Relaxed surfaces of BaMg6Zn4 (P-6m2)

Miller indices refer to the conventional cell with roughly a = 7.9 Å, c = 4.6 Å. A slab's termination, or an adsorbate's site, needn't be the most stable one. Unless it was free, the lattice is the bulk crystal's, which may come from another functional.

A (10-10) slab (2 Ba, 12 Mg and 8 Zn atoms), relaxed in RPBE with the first 15 atoms held:
22
Lattice="4.6301 0 0 0 7.9956 0 0 0 28.2283" pbc="T T F"
Mg 2.315 2.314 6.793
Mg 2.315 5.682 6.793
Zn 0 3.998 7.313
Zn 2.315 0 8.378
Mg 0 1.657 8.902
Mg 0 6.338 8.902
Mg 2.315 3.998 9.332
Zn 2.315 1.438 10.676
Zn 2.315 6.558 10.676
Mg 0 0 11.698
Ba 0 3.998 12.154
Mg 2.315 1.537 13.574
Mg 2.315 6.458 13.574
Zn 0 0 14.462
Zn 2.315 3.998 15.11
Mg 0 2.387 15.842
Mg 0 5.609 15.842
Mg 2.315 0 16.237
Zn 2.315 2.548 17.686
Zn 2.315 5.448 17.686
Mg 0 3.998 18.544
Ba 0 0 18.945

A (10-10) slab with H added as an adsorbate (4 Ba, 1 H, 24 Mg and 16 Zn atoms), relaxed in RPBE with the first 30 atoms held:
45
Lattice="4.6301 7.9956 0 -4.6301 7.9956 0 0 0 28.2283" pbc="T T F"
Mg -2.315 5.682 6.793
Mg 2.315 5.682 6.793
Mg -2.315 10.31 6.793
Mg 2.315 10.31 6.793
Zn 0 3.998 7.313
Zn 0 11.993 7.313
Zn -2.315 7.996 8.378
Zn 2.315 7.996 8.378
Mg 0 1.657 8.902
Mg 0 6.338 8.902
Mg 0 9.653 8.902
Mg 0 14.334 8.902
Mg -2.315 3.998 9.332
Mg 2.315 3.998 9.332
Zn -2.315 6.558 10.676
Zn 2.315 6.558 10.676
Zn -2.315 9.433 10.676
Zn 2.315 9.433 10.676
Mg 0 0 11.698
Mg 0 7.996 11.698
Ba 0 3.998 12.154
Ba 0 11.993 12.154
Mg -2.315 6.458 13.574
Mg 2.315 6.458 13.574
Mg -2.315 9.533 13.574
Mg 2.315 9.533 13.574
Zn 0 0 14.462
Zn 0 7.996 14.462
Zn -2.315 3.998 15.11
Zn 2.315 3.998 15.11
Mg 0.027 2.378 15.864
Mg -0.027 5.617 15.864
Mg -0.027 10.374 15.864
Mg 0.027 13.613 15.864
Mg 2.315 7.996 16.233
Mg -2.315 7.996 16.317
Zn 2.315 5.373 17.582
Zn 2.315 10.618 17.582
Zn -2.315 5.443 17.732
Zn -2.315 10.548 17.732
Mg 0 3.998 18.568
Mg 0 11.993 18.568
Ba 0.197 7.996 19.173
Ba 4.433 7.996 19.173
H 2.315 7.996 20.478

A (10-10) slab with H added as an adsorbate (4 Ba, 1 H, 24 Mg and 16 Zn atoms), relaxed in RPBE with the first 30 atoms held:
45
Lattice="4.6301 7.9956 0 -4.6301 7.9956 0 0 0 28.2283" pbc="T T F"
Mg -2.315 5.682 6.793
Mg 2.315 5.682 6.793
Mg -2.315 10.31 6.793
Mg 2.315 10.31 6.793
Zn 0 3.998 7.313
Zn 0 11.993 7.313
Zn -2.315 7.996 8.378
Zn 2.315 7.996 8.378
Mg 0 1.657 8.902
Mg 0 6.338 8.902
Mg 0 9.653 8.902
Mg 0 14.334 8.902
Mg -2.315 3.998 9.332
Mg 2.315 3.998 9.332
Zn -2.315 6.558 10.676
Zn 2.315 6.558 10.676
Zn -2.315 9.433 10.676
Zn 2.315 9.433 10.676
Mg 0 0 11.698
Mg 0 7.996 11.698
Ba 0 3.998 12.154
Ba 0 11.993 12.154
Mg -2.315 6.458 13.574
Mg 2.315 6.458 13.574
Mg -2.315 9.533 13.574
Mg 2.315 9.533 13.574
Zn 0 0 14.462
Zn 0 7.996 14.462
Zn -2.315 3.998 15.11
Zn 2.315 3.998 15.11
Mg 0 10.389 15.806
Mg 0 2.4 15.879
Mg 0 5.579 15.923
Mg 0 13.6 15.883
Mg -2.333 7.966 16.262
Mg 2.333 7.966 16.262
Zn -2.275 10.597 17.563
Zn 2.275 10.597 17.563
Zn -2.257 5.409 17.772
Zn 2.257 5.409 17.772
Mg 0 12.008 18.577
Mg 0 3.794 18.876
Ba 0 8.009 18.954
Ba 0 0.158 19.065
H 0 2.485 20.229

A (10-10) slab with H added as an adsorbate (4 Ba, 1 H, 24 Mg and 16 Zn atoms), relaxed in RPBE with the first 30 atoms held:
45
Lattice="4.6301 7.9956 0 -4.6301 7.9956 0 0 0 28.2283" pbc="T T F"
Mg -2.315 5.682 6.793
Mg 2.315 5.682 6.793
Mg -2.315 10.31 6.793
Mg 2.315 10.31 6.793
Zn 0 3.998 7.313
Zn 0 11.993 7.313
Zn -2.315 7.996 8.378
Zn 2.315 7.996 8.378
Mg 0 1.657 8.902
Mg 0 6.338 8.902
Mg 0 9.653 8.902
Mg 0 14.334 8.902
Mg -2.315 3.998 9.332
Mg 2.315 3.998 9.332
Zn -2.315 6.558 10.676
Zn 2.315 6.558 10.676
Zn -2.315 9.433 10.676
Zn 2.315 9.433 10.676
Mg 0 0 11.698
Mg 0 7.996 11.698
Ba 0 3.998 12.154
Ba 0 11.993 12.154
Mg -2.315 6.458 13.574
Mg 2.315 6.458 13.574
Mg -2.315 9.533 13.574
Mg 2.315 9.533 13.574
Zn 0 0 14.462
Zn 0 7.996 14.462
Zn -2.315 3.998 15.11
Zn 2.315 3.998 15.11
Mg -0.003 2.373 15.842
Mg 0.003 10.369 15.841
Mg -0.029 5.621 15.897
Mg 0.03 13.616 15.897
Mg -2.315 7.998 16.193
Mg 2.315 8.016 16.261
Zn -2.315 10.501 17.633
Zn 2.315 5.466 17.676
Zn 2.315 10.614 17.703
Zn -2.315 5.473 17.847
Mg 0.075 3.936 18.556
Mg -0.075 11.931 18.556
Ba -4.551 7.96 18.987
Ba -0.079 7.96 18.986
H -2.315 6.568 19.274

A (10-10) slab with H added as an adsorbate (4 Ba, 1 H, 24 Mg and 16 Zn atoms), relaxed in RPBE with the first 30 atoms held:
45
Lattice="4.6301 7.9956 0 -4.6301 7.9956 0 0 0 28.2283" pbc="T T F"
Ba 0 0 6.783
Ba 0 7.996 6.783
Mg 0 3.998 7.19
Mg 0 11.993 7.19
Zn -2.315 5.447 8.044
Zn 2.315 5.447 8.044
Zn -2.315 10.544 8.044
Zn 2.315 10.544 8.044
Mg -2.315 7.996 9.491
Mg 2.315 7.996 9.491
Mg 0 2.393 9.884
Mg 0 5.602 9.884
Mg 0 10.389 9.884
Mg 0 13.598 9.884
Zn -2.315 3.998 10.618
Zn 2.315 3.998 10.618
Zn 0 0 11.266
Zn 0 7.996 11.266
Mg -2.315 6.458 12.154
Mg 2.315 6.458 12.154
Mg -2.315 9.533 12.154
Mg 2.315 9.533 12.154
Ba 0 3.998 13.574
Ba 0 11.993 13.574
Mg 0 0 14.03
Mg 0 7.996 14.03
Zn -2.315 6.558 15.053
Zn 2.315 6.558 15.053
Zn -2.315 9.433 15.053
Zn 2.315 9.433 15.053
Mg -2.315 4.004 16.401
Mg -2.315 11.987 16.401
Mg -0.031 1.698 16.8
Mg 0.031 6.298 16.8
Mg 0.031 9.694 16.8
Mg -0.031 14.293 16.8
Zn -2.315 7.996 17.298
Zn 2.315 7.996 17.37
Zn 0 3.998 18.47
Zn 0 11.993 18.47
Mg -2.315 5.71 18.942
Mg 2.315 5.687 18.95
Mg -2.315 10.281 18.942
Mg 2.315 10.304 18.95
H -2.315 7.996 19.039

A (10-10) slab with C added as an adsorbate (4 Ba, 1 C, 24 Mg and 16 Zn atoms), relaxed in RPBE with the first 30 atoms held:
45
Lattice="4.6301 7.9956 0 -4.6301 7.9956 0 0 0 28.2283" pbc="T T F"
Ba 0 0 6.783
Ba 0 7.996 6.783
Mg 0 3.998 7.19
Mg 0 11.993 7.19
Zn -2.315 5.447 8.044
Zn 2.315 5.447 8.044
Zn -2.315 10.544 8.044
Zn 2.315 10.544 8.044
Mg -2.315 7.996 9.491
Mg 2.315 7.996 9.491
Mg 0 2.393 9.884
Mg 0 5.602 9.884
Mg 0 10.389 9.884
Mg 0 13.598 9.884
Zn -2.315 3.998 10.618
Zn 2.315 3.998 10.618
Zn 0 0 11.266
Zn 0 7.996 11.266
Mg -2.315 6.458 12.154
Mg 2.315 6.458 12.154
Mg -2.315 9.533 12.154
Mg 2.315 9.533 12.154
Ba 0 3.998 13.574
Ba 0 11.993 13.574
Mg 0 0 14.03
Mg 0 7.996 14.03
Zn -2.315 6.558 15.053
Zn 2.315 6.558 15.053
Zn -2.315 9.433 15.053
Zn 2.315 9.433 15.053
Mg -2.315 3.998 16.384
Mg 2.315 3.998 16.66
Mg 0.005 1.689 16.825
Mg 0.005 6.306 16.825
Mg -0.005 9.685 16.825
Mg -0.005 14.302 16.825
Zn -2.315 7.914 17.314
Zn 2.315 8.077 17.314
Zn 0.233 3.998 18.755
Zn -0.233 11.993 18.755
C 2.315 3.998 18.977
Mg -2.315 5.684 19.001
Mg 2.315 10.308 19.001
Mg 2.315 6.126 19.13
Mg -2.315 9.865 19.13

A (10-10) slab with C added as an adsorbate (4 Ba, 1 C, 24 Mg and 16 Zn atoms), relaxed in RPBE with the first 30 atoms held:
45
Lattice="4.6301 7.9956 0 -4.6301 7.9956 0 0 0 28.2283" pbc="T T F"
Mg -2.315 5.682 6.793
Mg 2.315 5.682 6.793
Mg -2.315 10.31 6.793
Mg 2.315 10.31 6.793
Zn 0 3.998 7.313
Zn 0 11.993 7.313
Zn -2.315 7.996 8.378
Zn 2.315 7.996 8.378
Mg 0 1.657 8.902
Mg 0 6.338 8.902
Mg 0 9.653 8.902
Mg 0 14.334 8.902
Mg -2.315 3.998 9.332
Mg 2.315 3.998 9.332
Zn -2.315 6.558 10.676
Zn 2.315 6.558 10.676
Zn -2.315 9.433 10.676
Zn 2.315 9.433 10.676
Mg 0 0 11.698
Mg 0 7.996 11.698
Ba 0 3.998 12.154
Ba 0 11.993 12.154
Mg -2.315 6.458 13.574
Mg 2.315 6.458 13.574
Mg -2.315 9.533 13.574
Mg 2.315 9.533 13.574
Zn 0 0 14.462
Zn 0 7.996 14.462
Zn -2.315 3.998 15.11
Zn 2.315 3.998 15.11
Mg -0.103 10.39 15.778
Mg -0.008 2.313 15.906
Mg 0.01 5.604 15.868
Mg -0.002 13.583 15.872
Mg -2.313 7.998 16.263
Mg 2.548 8.096 16.411
Zn 1.965 10.855 17.537
Zn 2.2 5.385 17.687
Zn -2.295 5.536 17.73
Zn -2.255 10.555 17.699
C 3.499 9.649 17.803
Mg -0.18 3.676 18.513
Mg -0.143 12.12 18.658
Ba 0.098 8.026 18.909
Ba -4.46 7.945 19.182

A (10-10) slab (4 Ba, 24 Mg and 16 Zn atoms), relaxed in RPBE with the first 30 atoms held:
44
Lattice="4.6301 7.9956 0 -4.6301 7.9956 0 0 0 28.2283" pbc="T T F"
Ba 0 0 6.783
Ba 0 7.996 6.783
Mg 0 3.998 7.19
Mg 0 11.993 7.19
Zn -2.315 5.447 8.044
Zn 2.315 5.447 8.044
Zn -2.315 10.544 8.044
Zn 2.315 10.544 8.044
Mg -2.315 7.996 9.491
Mg 2.315 7.996 9.491
Mg 0 2.393 9.884
Mg 0 5.602 9.884
Mg 0 10.389 9.884
Mg 0 13.598 9.884
Zn -2.315 3.998 10.618
Zn 2.315 3.998 10.618
Zn 0 0 11.266
Zn 0 7.996 11.266
Mg -2.315 6.458 12.154
Mg 2.315 6.458 12.154
Mg -2.315 9.533 12.154
Mg 2.315 9.533 12.154
Ba 0 3.998 13.574
Ba 0 11.993 13.574
Mg 0 0 14.03
Mg 0 7.996 14.03
Zn -2.315 6.558 15.053
Zn 2.315 6.558 15.053
Zn -2.315 9.433 15.053
Zn 2.315 9.433 15.053
Mg -2.315 3.998 16.402
Mg 2.315 3.998 16.402
Mg 0 1.657 16.838
Mg 0 6.339 16.838
Mg 0 9.652 16.838
Mg 0 14.334 16.838
Zn -2.315 7.995 17.365
Zn 2.315 7.996 17.365
Zn 0 3.998 18.438
Zn 0 11.993 18.438
Mg -2.315 5.692 18.945
Mg 2.315 5.693 18.945
Mg -2.315 10.299 18.945
Mg 2.315 10.299 18.945
